Relaxed point defects in La18Ni12O41 (Cm)

Each is one defect in a periodic cell, named by the atoms that it adds and removes. Nearby atoms may have rearranged, and its site needn't be the most stable one. Unless it was free, the lattice is the bulk crystal's, which may come from another functional.

One interstitial Zn atom (La36Ni24O82Zn, net moment 1.7 μB), relaxed in r2SCAN+U with the lattice free:
143
Lattice="2.3703 0.0079 -7.4598 -12.3717 0.0044 0.0425 -12.3792 20.2289 0.0192" pbc="T T T"
La -9.847 0.041 -7.402
Ni -3.935 2.006 -7.402
Ni -10.084 8.189 -7.401
Ni -10.102 12.178 -7.419
La -16.257 13.751 -7.369
Ni -16.326 18.277 -7.381
La -16.146 10.073 -7.294
O -3.595 4.158 -7.224
O -15.952 16.08 -7.193
O -9.98 5.971 -7.093
O -10.104 14.361 -6.926
O -1.998 1.662 -6.774
O -8.301 2.352 -6.77
O -8.155 11.896 -6.84
O -20.648 17.912 -6.768
O -14.437 18.622 -6.764
O -14.452 7.649 -6.715
O -14.533 12.411 -6.724
O -8.22 8.451 -6.643
O -6.476 6.003 -6.387
O -12.71 4.097 -6.252
O -12.775 16.166 -6.262
Ni -0.221 2.033 -6.192
La -12.566 10.173 -6.181
O -18.638 14.182 -6.171
Ni -12.633 18.221 -6.211
La -6.393 3.643 -6.055
La -12.469 6.511 -6.105
Ni -6.425 8.048 -6.148
Ni -6.398 12.075 -6.095
La -12.502 13.748 -6.069
La -6.339 0.027 -6.049
La -18.754 16.636 -5.988
O -4.601 8.198 -5.6
O -10.77 18.414 -5.642
O -10.805 1.923 -5.532
O -4.512 1.976 -5.484
O -10.772 8.416 -5.495
O -10.667 11.862 -5.472
O -16.886 18.256 -5.496
O -8.754 0.05 -5.339
O -14.799 10.046 -5.31
O -17.076 11.709 -5.324
La -2.645 3.652 -4.988
La -15.037 16.58 -4.98
La -2.768 0.005 -4.87
Ni -8.839 1.986 -4.919
La -8.917 6.479 -4.931
Ni -15.041 8.107 -4.896
Ni -15.117 11.97 -4.9
La -9.008 13.789 -4.881
Ni -21.187 18.342 -4.92
La -9.039 10.142 -4.75
O -8.826 4.128 -4.612
O -2.787 5.946 -4.571
O -15.382 14.222 -4.641
O -8.803 16.174 -4.637
O -0.792 1.861 -4.405
O -7.167 12.132 -4.361
O -13.171 18.389 -4.361
O -6.912 1.809 -4.263
O -6.939 8.017 -4.324
O -13.209 12.158 -4.274
O -13.158 8.121 -4.192
O -19.312 18.469 -4.249
O -11.268 14.46 -4.073
O -11.301 5.931 -3.983
O -5.438 4.217 -3.807
La -11.202 16.914 -3.811
Ni -5.101 2.027 -3.657
O -17.849 16.044 -3.741
La -11.274 3.638 -3.627
La -5.063 6.503 -3.605
Ni -11.328 8.109 -3.634
Ni -11.36 12.142 -3.571
La -17.64 13.706 -3.622
Ni -17.466 18.232 -3.629
O -4.821 0.009 -3.544
La -11.178 0.121 -3.539
La -5.104 10.046 -3.433
O -11.327 10.147 -3.265
O -3.309 2.366 -3.076
O -9.503 7.983 -3.086
O -15.621 17.842 -3.057
O -9.393 1.697 -3.037
O -15.654 8.422 -3.023
O -15.628 11.637 -2.981
O -21.813 18.576 -3.03
O -9.492 12.272 -2.903
O -7.832 10.05 -2.702
O -1.905 0.04 -2.65
Ni -1.432 1.944 -2.465
La -7.595 3.649 -2.509
La -14.273 13.554 -2.512
La -19.937 16.62 -2.492
Ni -13.796 18.36 -2.463
La -13.843 6.443 -2.445
Ni -7.63 8.129 -2.413
La -13.759 9.988 -2.441
Ni -7.604 11.979 -2.402
La -7.589 0.027 -2.334
O -13.495 4.075 -2.291
O -13.407 15.9 -2.303
O -7.598 6.007 -2.157
Zn -11.827 14.752 -2.209
O -19.848 14.236 -2.08
O -11.913 18.577 -1.861
O -11.907 1.681 -1.82
O -5.681 2.041 -1.836
O -11.843 7.801 -1.802
O -18.118 11.842 -1.831
O -11.928 12.879 -1.779
O -18.051 18.209 -1.773
O -5.77 8.224 -1.747
O -10.278 4.152 -1.494
O -3.835 5.922 -1.529
O -16.411 14.236 -1.475
O -10.403 15.903 -1.517
La -3.909 0.002 -1.303
La -10.004 6.432 -1.159
La -10.107 10.043 -1.203
Ni -9.992 2.024 -1.148
La -3.878 3.637 -1.12
Ni -16.211 8.066 -1.104
Ni -16.281 12.013 -1.094
La -16.301 16.605 -1.106
Ni -22.379 18.281 -1.128
La -9.661 13.623 -0.948
O -9.796 0.022 -0.75
O -16.224 10.049 -0.72
O -14.296 7.946 -0.563
O -14.426 18.336 -0.584
O -1.994 1.812 -0.505
O -8.128 2.416 -0.541
O -8.273 8.39 -0.482
O -14.397 12.265 -0.452
O -20.528 17.804 -0.533
O -12.523 10.168 -0.423
O -8.057 11.776 -0.399
O -6.686 0.032 -0.119
La -12.506 3.614 -0.024
La -6.372 6.487 0.011
La -12.545 16.669 0.011
